Relaxed crystal structures

NH4Be2(BO3)F2 (R3), relaxed in r2SCAN+rVV10:
{"group": "R3", "cell": {"a": 4.442, "c": 18.83}, "sites": [["N", "3a", 0, 0, 0], ["H", "3a", 0, 0, 0.0539], ["H", "9b", 0.0798, 0.5424, 0.6493], ["Be", "3a", 0, 0, 0.1941], ["Be", "3a", 0, 0, 0.801], ["B", "3a", 0, 0, 0.4987], ["O", "9b", 0.0254, 0.668, 0.1655], ["F", "3a", 0, 0, 0.2767], ["F", "3a", 0, 0, 0.7213]]}

Be(BH4)F (Cmc21), relaxed in r2SCAN+rVV10:
{"group": "Cmc2_1", "cell": {"a": 5.876, "b": 8.891, "c": 4.967}, "sites": [["Be", "4a", 0, 0.0919, 0.311], ["F", "4a", 0, 0.0293, 0.0264], ["B", "4a", 0, 0.2992, 0.3808], ["H", "8b", 0.1729, 0.2168, 0.3587], ["H", "4a", 0, 0.3494, 0.6039], ["H", "4a", 0, 0.3854, 0.1954]]}

Hf(BH4)2F2 (I-4), relaxed in r2SCAN+rVV10:
{"group": "I-4", "cell": {"a": 4.121, "c": 16.255}, "sites": [["Hf", "2a", 0, 0, 0], ["F", "4f", 0, 0.5, 0.0165], ["B", "4e", 0, 0, 0.1532], ["H", "8g", 0.2329, 0.0699, 0.1059], ["H", "8g", -0.0721, 0.2385, 0.1904]]}

Hf(BH4)2F2 (Fmm2), relaxed in r2SCAN+rVV10:
{"group": "Fmm2", "cell": {"a": 6.381, "b": 14.628, "c": 5.124}, "sites": [["Hf", "4a", 0, 0, 0], ["B", "8c", 0, 0.1532, 0.1045], ["H", "8c", 0, 0.0973, 0.2911], ["H", "8c", 0, 0.2298, 0.179], ["H", "16e", 0.1547, 0.1323, 0.9737], ["F", "8d", 0.198, 0, 0.6843]]}

Zr(BH4)2F2 (Fmm2), relaxed in r2SCAN+rVV10:
{"group": "Fmm2", "cell": {"a": 6.439, "b": 14.621, "c": 5.177}, "sites": [["Zr", "4a", 0, 0, 0], ["B", "8c", 0, 0.1549, 0.1059], ["H", "8c", 0, 0.0988, 0.2905], ["H", "8c", 0, 0.2317, 0.1789], ["H", "16e", 0.1533, 0.1335, 0.9764], ["F", "8d", 0.1983, 0, 0.6856]]}

TiSi2(BH4)4F8 (F-43m), relaxed in r2SCAN+rVV10:
{"group": "F-43m", "cell": {"a": 10.933}, "sites": [["Ti", "4a", 0, 0, 0], ["B", "16e", 0.1143, 0.1143, 0.1143], ["H", "16e", 0.1767, 0.1767, 0.1767], ["H", "48h", 0.1301, 0.1301, 0.0032], ["Si", "4b", 0.5, 0.5, 0.5], ["F", "16e", 0.4175, 0.4175, 0.4175], ["Si", "4d", 0.75, 0.75, 0.75], ["F", "16e", 0.6675, 0.6675, 0.6675]]}

ZrTiSi4(BH4)8F16 (C222), relaxed in r2SCAN+rVV10:
{"group": "C222", "cell": {"a": 11.048, "b": 11.05, "c": 11.023}, "sites": [["Ti", "2a", 0, 0, 0], ["Zr", "2c", 0.5, 0, 0.5], ["B", "8l", 0.1131, 0.1131, -0.1128], ["H", "8l", 0.1752, 0.1752, -0.1739], ["H", "8l", 0.0056, 0.11, -0.1454], ["H", "8l", -0.1452, 0.0055, 0.1099], ["H", "8l", 0.1095, -0.1449, 0.0049], ["B", "8l", 0.6199, 0.1199, 0.3788], ["H", "8l", 0.6811, 0.1811, 0.3163], ["H", "8l", 0.5114, 0.1183, 0.3478], ["H", "8l", 0.3486, 0.0116, 0.6193], ["H", "8l", 0.6189, -0.1518, 0.5126], ["Si", "2b", 0, 0.5, 0], ["F", "8l", 0.0817, 0.5816, 0.0819], ["Si", "2d", 0, 0, 0.5], ["F", "8l", 0.0817, 0.0817, 0.5818], ["Si", "4k", 0.25, 0.25, 0.2475], ["F", "8l", 0.3319, 0.3315, 0.3294], ["F", "8l", 0.3315, 0.1681, 0.1657]]}

TiSi6(BH4)4F24 (I222), relaxed in r2SCAN+rVV10:
{"group": "I222", "cell": {"a": 5.443, "b": 5.374, "c": 43.848}, "sites": [["Ti", "2a", 0, 0, 0], ["B", "8k", 0.2259, 0.2302, 0.0288], ["H", "8k", 0.3499, 0.356, 0.0449], ["H", "8k", 0.2834, 0.0072, 0.0289], ["H", "8k", 0.2327, 0.2901, 0.0015], ["H", "8k", 0.0054, 0.2331, 0.0358], ["Si", "4j", 0.5, 0, 0.1063], ["F", "8k", 0.6809, 0.1516, 0.0859], ["F", "8k", 0.6511, -0.1833, 0.1267], ["Si", "4j", 0.5, 0, 0.2215], ["F", "8k", 0.6733, 0.1584, 0.2008], ["F", "8k", 0.6564, -0.1757, 0.2423], ["Si", "4j", 0.5, 0, 0.3356], ["F", "8k", 0.6758, 0.1563, 0.315], ["F", "8k", 0.6533, -0.179, 0.3563]]}

TiSi6(BH4)4F24 (C2), relaxed in r2SCAN+rVV10:
{"group": "C2", "cell": {"a": 42.598, "b": 5.374, "c": 5.435, "beta": 95.07}, "sites": [["Ti", "2a", 0, 0.0203, 0], ["Si", "4c", 0.1062, 0.151, 0.6244], ["Si", "4c", 0.162, 0.6987, 0.2032], ["Si", "4c", 0.2205, 0.1833, 0.7206], ["B", "4c", 0.0255, 0.2525, 0.763], ["B", "4c", 0.0336, 0.7919, 0.2168], ["H", "4c", 0.0025, 0.3127, 0.2278], ["H", "4c", 0.0058, 0.7316, 0.2361], ["H", "4c", 0.0243, 0.0307, 0.7004], ["H", "4c", 0.0346, 1.0156, 0.2719], ["H", "4c", 0.037, 0.2515, 0.9802], ["H", "4c", 0.0365, 0.7874, 0.9919], ["H", "4c", 0.0392, 0.3823, 0.6321], ["H", "4c", 0.0525, 0.6687, 0.3349], ["F", "4c", 0.0875, 0.9346, 0.7366], ["F", "4c", 0.0886, 0.2331, 0.3729], ["F", "4c", 0.1093, 0.3746, 0.8085], ["F", "4c", 0.1403, 0.558, 0.3748], ["F", "4c", 0.1398, 0.0543, 0.5746], ["F", "4c", 0.1424, 0.9151, 0.0721], ["F", "4c", 0.1731, 0.5141, 1.0063], ["F", "4c", 0.1913, 0.808, 0.3594], ["F", "4c", 0.1976, 0.3132, 0.5199], ["F", "4c", 0.2015, -0.0015, 0.8726], ["F", "4c", 0.2366, 0.384, 0.8981], ["F", "4c", 0.2464, 0.0373, 0.5941]]}

TiSi6(BH4)4F24 (C2), relaxed in r2SCAN:
{"group": "C2", "cell": {"a": 44.092, "b": 5.535, "c": 5.583, "beta": 95.64}, "sites": [["Ti", "2a", 0, 0.027, 0], ["Si", "4c", 0.1068, 0.1526, 0.6147], ["Si", "4c", 0.1633, 0.6881, 0.1934], ["Si", "4c", 0.2211, 0.1774, 0.722], ["B", "4c", 0.0251, 0.2525, 0.7731], ["B", "4c", 0.0319, 0.8035, 0.2183], ["H", "4c", 0.0019, 0.3123, 0.2224], ["H", "4c", 0.0049, 0.7441, 0.2266], ["H", "4c", 0.024, 0.0373, 0.712], ["H", "4c", 0.0327, 0.0198, 0.2751], ["H", "4c", 0.0358, 0.2507, 0.9863], ["H", "4c", 0.0357, 0.802, 1.0013], ["H", "4c", 0.0386, 0.3776, 0.648], ["H", "4c", 0.0496, 0.6817, 0.3379], ["F", "4c", 0.0881, 0.9519, 0.7309], ["F", "4c", 0.0881, 0.2471, 0.381], ["F", "4c", 0.1135, 0.3644, 0.7972], ["F", "4c", 0.1423, 0.5466, 0.354], ["F", "4c", 0.1375, 0.0426, 0.546], ["F", "4c", 0.144, 0.8857, 0.0487], ["F", "4c", 0.1768, 0.5089, 0.0149], ["F", "4c", 0.19, 0.8101, 0.3547], ["F", "4c", 0.1991, 0.3144, 0.5311], ["F", "4c", 0.202, 0.0033, 0.8689], ["F", "4c", 0.2383, 0.3638, 0.8964], ["F", "4c", 0.2448, 0.0283, 0.5932]]}

TiSi6(BH4)4F24 (R3), relaxed in r2SCAN+rVV10:
{"group": "R3", "cell": {"a": 13.634, "c": 12.199}, "sites": [["Ti", "3a", 0, 0, -0.0169], ["B", "3a", 0, 0, 0.1609], ["H", "3a", 0, 0, 0.2585], ["B", "9b", -0.1401, 0.0161, -0.0766], ["H", "9b", -0.2181, 0.0217, -0.1119], ["H", "9b", 0.0893, 0.013, 0.121], ["H", "9b", -0.095, -0.0154, -0.146], ["H", "9b", -0.1644, -0.0521, 0], ["H", "9b", -0.1065, -0.1681, -0.0406], ["Si", "9b", 0.4447, 0.1393, -0.0316], ["F", "9b", 0.4378, 0.234, -0.0975], ["F", "9b", 0.5692, 0.1827, 0.0066], ["F", "9b", 0.3675, 0.1089, 0.0719], ["F", "9b", 0.4026, 0.0319, -0.1051], ["Si", "9b", 0.5571, 0.8406, 0.0401], ["F", "9b", 0.6026, 0.8046, -0.0605], ["F", "9b", 0.6581, 0.9211, 0.1158], ["F", "9b", 0.4936, 0.9028, 0.0003], ["F", "9b", 0.4743, 0.731, 0.1054]]}
